Relaxed structures: P-6m2 WN(10-12) on I4/mmm Ba2ZrO4(001)

2 cells of WN(10-12) on 2 of Ba2ZrO4(001), with [10-1-1] along [1-10]; the film is strained by +3.9% and +3.5% in the plane and −3.3% along its normal. The learned potential PET-MAD placed the film on the substrate, for up to three pairs of terminations. DFT then relaxed up to 6 Å on each side of the interface, with the rest of the substrate held and the rest of the film rigid, and the same atoms of each slab alone.

The interface (12 Ba, 20 N, 24 O, 20 W and 6 Zr atoms), relaxed in r2SCAN+rVV10:
82
Lattice="4.1816 4.1816 0 -4.1816 4.1816 0 0 0 44.8" pbc="T T F"
O -0.012 4.186 6.873
O 4.17 4.186 6.873
Ba -2.087 2.093 6.991
Ba -2.087 6.275 6.991
Zr -0.003 0.002 8.937
O -0.007 2.093 8.943
O -2.095 4.179 8.94
Zr -0.003 4.184 8.937
O 2.086 4.179 8.94
O -0.007 6.275 8.943
Ba 2.088 2.091 10.946
Ba 2.088 6.273 10.946
O -0.005 0.008 11.087
O -0.005 4.19 11.087
O -2.091 2.091 13.55
O 2.091 2.091 13.55
Ba 0 0 13.686
Ba 0 4.182 13.686
Zr -2.091 2.091 15.669
O 0 2.091 15.669
Zr 2.091 2.091 15.669
O -2.091 4.182 15.669
O 2.091 4.182 15.669
O 0 6.272 15.669
Ba 0 0 17.651
Ba 0 4.182 17.651
O -2.091 2.091 17.788
O 2.091 2.091 17.788
O -0.081 4.096 20.238
O -4.06 4.295 20.323
Ba -2.12 6.239 20.393
Ba -2.054 2.123 20.451
O 2.1 4.125 22.212
O -0.053 6.276 22.213
Zr 0.046 4.223 22.281
Zr -0.008 8.35 22.44
O -0.028 2.099 22.512
O -2.076 4.145 22.516
Ba -2.099 6.257 24.261
O 0.253 4.426 24.4
O 4.011 4.01 24.619
Ba -1.652 2.511 24.856
W 0.639 4.821 26.225
W -0.669 7.609 26.658
N -0.614 1.411 27.378
N -2.757 3.579 27.362
W 0.812 2.875 27.734
W -1.314 5.03 27.722
N 2.758 2.79 28.508
N 0.834 5.024 28.483
W -1.822 2.362 28.793
W -3.84 4.514 28.863
N 0.252 2.367 29.798
N -1.816 4.453 29.795
W 1.818 3.936 30.091
W -0.26 6.01 30.091
N 3.901 3.907 30.855
N 1.81 6.003 30.861
W 1.36 1.367 31.333
W -0.782 3.407 31.296
N 1.323 3.423 32.11
N -0.768 5.514 32.11
W 2.9 4.998 32.502
W 0.81 7.089 32.502
N 0.792 0.8 33.285
N -1.299 2.89 33.285
W 2.421 2.43 33.697
W 0.33 4.521 33.697
N 2.405 4.505 34.538
N 0.314 6.596 34.538
W -0.235 1.865 34.871
W -2.325 3.955 34.871
N 1.832 1.837 35.588
N -0.259 3.927 35.588
W 3.5 3.515 36.203
W 1.409 5.606 36.203
N -0.712 1.392 36.81
N -2.803 3.482 36.81
W 0.835 2.945 37.211
W -1.256 5.036 37.211
N 2.65 2.673 37.91
N 0.559 4.764 37.91

The strained slab of P-6m2 WN(10-12) alone (20 N and 20 W atoms), relaxed in r2SCAN+rVV10:
40
Lattice="4.1816 4.1816 0 -4.1816 4.1816 0 0 0 25.6" pbc="T T F"
W 1.325 5.503 7.295
W -0.765 7.594 7.295
N -0.642 1.45 7.803
N -2.733 3.541 7.803
W 0.802 2.894 8.194
W -1.289 4.985 8.194
N 2.724 2.725 9.021
N 0.633 4.816 9.021
W 0.366 0.366 9.319
W -1.725 2.457 9.319
N 0.304 2.395 10.278
N -1.787 4.486 10.278
W 1.854 3.946 10.602
W -0.237 6.036 10.602
N 3.973 3.973 11.37
N 1.882 6.064 11.37
W 1.384 1.385 11.812
W -0.707 3.475 11.812
N 1.362 3.455 12.608
N -0.729 5.545 12.608
W 2.94 5.03 13.001
W 0.849 7.12 13.001
N 0.831 0.831 13.784
N -1.26 2.922 13.784
W 2.46 2.461 14.196
W 0.369 4.552 14.196
N 2.444 4.536 15.036
N 0.353 6.627 15.036
W -0.196 1.896 15.37
W -2.286 3.987 15.37
N -0.219 3.959 16.087
N -2.31 6.05 16.087
W 3.539 3.547 16.702
W 1.448 5.637 16.702
N -0.673 1.423 17.309
N -2.764 3.514 17.309
W 0.874 2.977 17.71
W -1.216 5.068 17.71
N 2.689 2.704 18.409
N 0.598 4.795 18.409
